Relaxed surfaces of GeMo2O6 (P42/mnm)

Miller indices refer to the conventional cell with roughly a = 4.8 Å, c = 8.4 Å. A slab's termination, or an adsorbate's site, needn't be the most stable one. Unless it was free, the lattice is the bulk crystal's, which may come from another functional.

A (110) slab (8 Ge, 16 Mo and 48 O atoms, net moment 0.5 μB), relaxed in r2SCAN+rVV10:
72
Lattice="6.6414 0 0 0 8.5035 0 0 0 27.5571" pbc="T T F"
O 0 8.438 7.151
O 0 2.809 7.489
O 0 5.703 7.469
Mo 0 1.302 8.643
O 2.075 1.368 8.647
O 4.566 1.368 8.647
O 1.886 4.247 8.616
O 4.756 4.247 8.616
Ge 0 4.265 8.595
Mo 0 7.244 8.585
O 2.067 7.136 8.654
O 4.575 7.136 8.654
Ge 3.321 0.002 8.863
Mo 3.321 2.969 9.026
Mo 3.321 5.529 9.017
O 0 2.894 10.035
O 0 5.62 10.013
O 0 8.502 10.139
O 3.321 0.001 10.634
O 3.321 2.841 10.873
O 3.321 5.663 10.876
O 1.313 1.383 12.043
O 5.329 1.383 12.043
Mo 0 2.994 11.981
Mo 0 5.515 11.983
O 1.308 7.12 12.046
O 5.334 7.12 12.046
Ge 0 8.502 11.994
O 1.528 4.252 12.068
O 5.114 4.252 12.068
Mo 3.321 1.229 12.186
Mo 3.321 7.266 12.182
Ge 3.321 4.253 12.321
O 3.321 2.839 13.495
O 3.321 5.666 13.496
O 3.321 0.004 13.71
O 0 0.004 13.847
O 0 2.839 14.062
O 0 5.666 14.061
Ge 0 4.253 15.237
Mo 0 1.229 15.371
Mo 0 7.266 15.375
O 2.008 1.383 15.514
O 4.633 1.383 15.514
O 1.793 4.252 15.489
O 4.848 4.252 15.489
O 2.013 7.12 15.511
O 4.628 7.12 15.511
Mo 3.321 2.994 15.576
Mo 3.321 5.515 15.574
Ge 3.321 8.502 15.563
O 0 2.841 16.684
O 0 5.663 16.681
O 0 0.001 16.923
O 3.321 8.502 17.418
O 3.321 2.894 17.522
O 3.321 5.62 17.544
Mo 0 2.969 18.531
Mo 0 5.529 18.54
Ge 0 0.002 18.694
Mo 3.321 1.302 18.914
O 1.246 1.368 18.91
O 5.396 1.368 18.91
O 1.435 4.247 18.941
O 5.206 4.247 18.941
O 1.254 7.136 18.903
O 5.387 7.136 18.903
Ge 3.321 4.265 18.963
Mo 3.321 7.244 18.972
O 3.321 2.809 20.068
O 3.321 5.703 20.088
O 3.321 8.438 20.406

A (101) slab (6 Ge, 12 Mo and 36 O atoms), relaxed in r2SCAN+rVV10 with the first 18 atoms held:
54
Lattice="4.6962 0 0 0 9.7141 0 0 0 25.9305" pbc="T T F"
O 1.421 1.98 11.401
O 0.927 6.837 11.401
Ge 2.348 0.316 11.541
Ge 0 5.173 11.541
O 3.769 3.51 11.681
O 3.275 8.367 11.681
O 1.282 4.554 12.663
O 1.066 9.411 12.663
O 3.275 1.084 13.023
Mo 2.348 2.932 12.986
O 3.769 5.941 13.023
Mo 0 7.789 12.986
Mo 0 0.287 14.207
O 0.927 2.136 14.17
Mo 2.348 5.144 14.207
O 1.421 6.993 14.17
O 3.414 3.523 14.53
O 3.63 8.38 14.53
Ge 2.38 2.05 7.337
O 1.326 4.145 7.32
Ge 4.664 6.907 7.337
O 1.022 9.002 7.32
O 3.345 0.529 7.76
O 3.699 5.386 7.76
O 0.965 1.663 8.585
Mo 2.246 4.783 8.615
O 1.383 6.52 8.585
Mo 0.102 9.64 8.615
O 3.176 3.079 8.893
O 3.868 7.936 8.893
O 0.863 4.317 10.076
O 1.485 9.174 10.076
Mo 4.651 2.526 10.173
Mo 2.393 7.383 10.173
O 3.759 0.832 10.387
O 3.285 5.689 10.387
O 0.936 4.541 15.546
O 1.412 9.398 15.546
Ge 0.004 2.895 15.61
Ge 2.344 7.752 15.61
O 3.731 1.257 15.794
O 3.313 6.114 15.794
O 1.098 2.235 16.905
O 1.25 7.092 16.905
O 3.714 3.734 17.081
O 3.33 8.591 17.081
Mo 2.303 0.666 17.196
Mo 0.045 5.523 17.196
Mo 2.386 2.968 18.126
Mo 4.658 7.825 18.126
O 1.236 4.583 18.329
O 1.112 9.44 18.329
O 3.251 1.504 18.834
O 3.793 6.361 18.834

A (211) slab (12 Ge, 24 Mo and 72 O atoms, net moment 1.4 μB), relaxed in r2SCAN+rVV10 with the first 46 atoms held:
108
Lattice="10.501 0 0 -4.2004 8.759 0 0 0 28.0567" pbc="T T F"
Mo 1.05 0.536 11.526
O 2.957 3.263 11.507
Mo 4.2 4.915 11.526
O 0.636 4.841 11.743
O 5.631 6.256 11.685
O 7.827 1.923 11.873
O 2.957 0.567 12.173
Ge 4.2 2.014 12.242
Ge 7.351 6.394 12.242
O 5.444 3.461 12.311
O 0.573 2.105 12.611
O 3.565 7.947 12.741
O -1.43 6.531 12.799
O 5.444 0.766 12.977
Mo 7.351 3.493 12.958
Mo 0 7.872 12.958
O -3.565 8.04 13.116
O 3.565 5.251 13.407
O -1.243 3.766 13.546
Mo 7.351 1.039 13.564
Mo 0 5.419 13.564
O 1.43 6.76 13.724
O 6.936 5.344 13.782
O 3.627 2.427 13.912
O 9.258 1.071 14.211
Ge 0 2.518 14.281
Ge 3.15 6.897 14.281
O 1.243 3.965 14.35
O 6.874 2.609 14.65
O 4.87 7.035 14.838
O -0.636 8.451 14.78
O 1.243 1.269 15.016
Mo 3.15 3.996 14.997
Mo 6.301 8.376 14.997
O 2.736 8.543 15.155
O -0.636 5.755 15.446
Mo 3.15 1.543 15.603
O 5.057 4.27 15.585
Mo 6.301 5.922 15.603
O 2.736 5.848 15.821
O -2.77 7.263 15.763
O -0.573 2.93 15.951
O 5.057 1.574 16.25
Ge 6.301 3.021 16.32
Ge -1.05 7.401 16.32
O 7.544 4.469 16.389
O 5.782 3.645 7.224
O -2.251 6.97 7.215
O 5.674 1.015 8.03
Ge 2.262 1.139 8.038
Ge 5.156 5.735 8.126
O 3.484 2.516 8.247
Mo 5.244 2.762 8.574
O 1.471 7.012 8.848
Mo -2.097 6.864 8.891
O -0.834 8.495 8.912
O 6.875 5.59 8.953
O 4.856 7.195 9.237
O 7.256 2.729 9.356
O 1.442 4.188 9.444
O -0.661 5.706 9.468
Mo 1.055 8.657 9.467
Mo 8.333 4.405 9.59
O 1.506 1.396 9.746
O 4.782 4.364 9.664
O 7.245 0.087 10.102
O -0.866 2.884 10.121
Ge 1.063 5.798 10.2
Ge 8.376 1.525 10.251
O 4.864 1.477 10.496
O -2.769 7.47 10.695
O 2.785 6.05 10.802
O 9.647 0.304 10.915
Mo 1.072 2.98 10.881
Mo 4.22 7.388 10.907
O 0.591 7.483 11.137
O 7.777 4.737 11.397
O 2.708 3.099 16.744
O 9.944 0.193 16.833
Mo 6.302 0.134 17.045
O 7.531 1.793 17.016
O 0.618 7.562 17.008
Mo -1.116 4.402 17.1
O 2.741 0.297 17.219
O 5.74 6.293 17.534
Mo 2.105 6.399 17.549
Mo 9.369 2.066 17.681
O 3.525 7.755 17.707
O 0.785 4.783 17.781
O -1.44 6.341 17.867
O 5.7 3.533 18.05
Ge 2.011 3.536 18.312
O 0.8 2.128 18.447
Ge 5.195 7.977 18.395
O 3.158 4.947 18.632
O 5.696 0.815 18.787
O -1.604 3.656 18.775
Mo 2.023 0.564 18.955
O 8.975 0.835 19.121
Mo 5.23 5.11 19.24
O -3.677 8.097 19.323
O 3.074 2.316 19.364
Mo 4.974 2.415 19.453
Mo -2.238 6.792 19.479
O 4.622 6.728 19.755
O 7.028 5.506 19.924
O -1.226 8.256 20.252
O 5.382 3.749 20.684

A (111) slab (8 Ge, 16 Mo and 48 O atoms, net moment 1.5 μB), relaxed in r2SCAN+rVV10 with the first 28 atoms held:
72
Lattice="6.6414 0 0 3.3207 9.1289 0 0 0 26.6723" pbc="T T F"
Mo 6.641 7.89 11.022
O 4.631 8.006 11.067
O 8.652 8.006 11.067
O 3.321 3.315 11.393
Mo 6.641 0.368 11.649
O 6.641 6.165 11.967
O 1.508 1.545 12.109
Ge 3.321 1.545 12.109
O 5.134 1.545 12.109
O 3.321 6.053 12.251
Mo 6.641 2.722 12.569
O 6.641 8.904 12.825
O 5.331 4.212 13.151
O 7.952 4.212 13.151
Mo 3.321 4.328 13.196
O 3.321 8.649 13.476
Ge 6.641 5.505 13.656
O 3.321 2.361 13.835
Mo 3.321 6.682 14.115
O 5.331 6.798 14.161
O 7.952 6.798 14.161
O 6.641 2.107 14.486
Mo 6.641 8.289 14.743
O 3.321 4.957 15.06
O 1.813 0.337 15.202
O 4.828 0.337 15.202
Ge 6.641 0.337 15.202
O 6.641 4.846 15.345
Ge 6.641 7.883 7.338
O 6.641 1.865 7.444
O 3.321 4.548 7.686
O 2.038 0.17 7.807
O 4.604 0.17 7.807
Mo 6.641 0.114 8.008
O 6.641 4.585 8.439
Mo 3.321 1.491 8.7
O 3.321 7.617 8.803
O 1.838 2.718 9.044
O 4.803 2.718 9.044
Ge 6.641 2.873 9.008
O 6.641 7.294 9.098
Mo 3.321 4.041 9.283
O 6.641 1.007 9.767
O 2.043 5.472 10.03
O 4.598 5.472 10.03
Mo 6.641 5.544 10.088
O 3.321 0.696 10.392
Ge 3.321 6.748 10.516
O 6.641 3.579 10.787
Mo 3.321 1.529 15.597
O 3.321 7.712 15.9
O 2.02 2.993 16.289
O 4.621 2.993 16.289
Mo 6.641 3.142 16.356
O 6.641 7.401 16.509
Ge 3.321 4.3 16.822
O 6.641 1.172 16.973
Mo 6.641 5.394 17.258
O 4.626 5.611 17.255
O 8.657 5.611 17.255
O 3.321 0.761 17.578
Mo 3.321 7.153 17.742
O 6.641 3.696 18.192
Ge 6.641 8.061 18.174
O 3.321 3.703 18.582
O 4.826 8.235 18.558
O 8.456 8.235 18.558
Mo 6.641 0.445 18.761
O 6.641 6.424 18.919
Mo 3.321 1.952 19.092
O 1.668 1.455 19.66
O 4.973 1.455 19.66
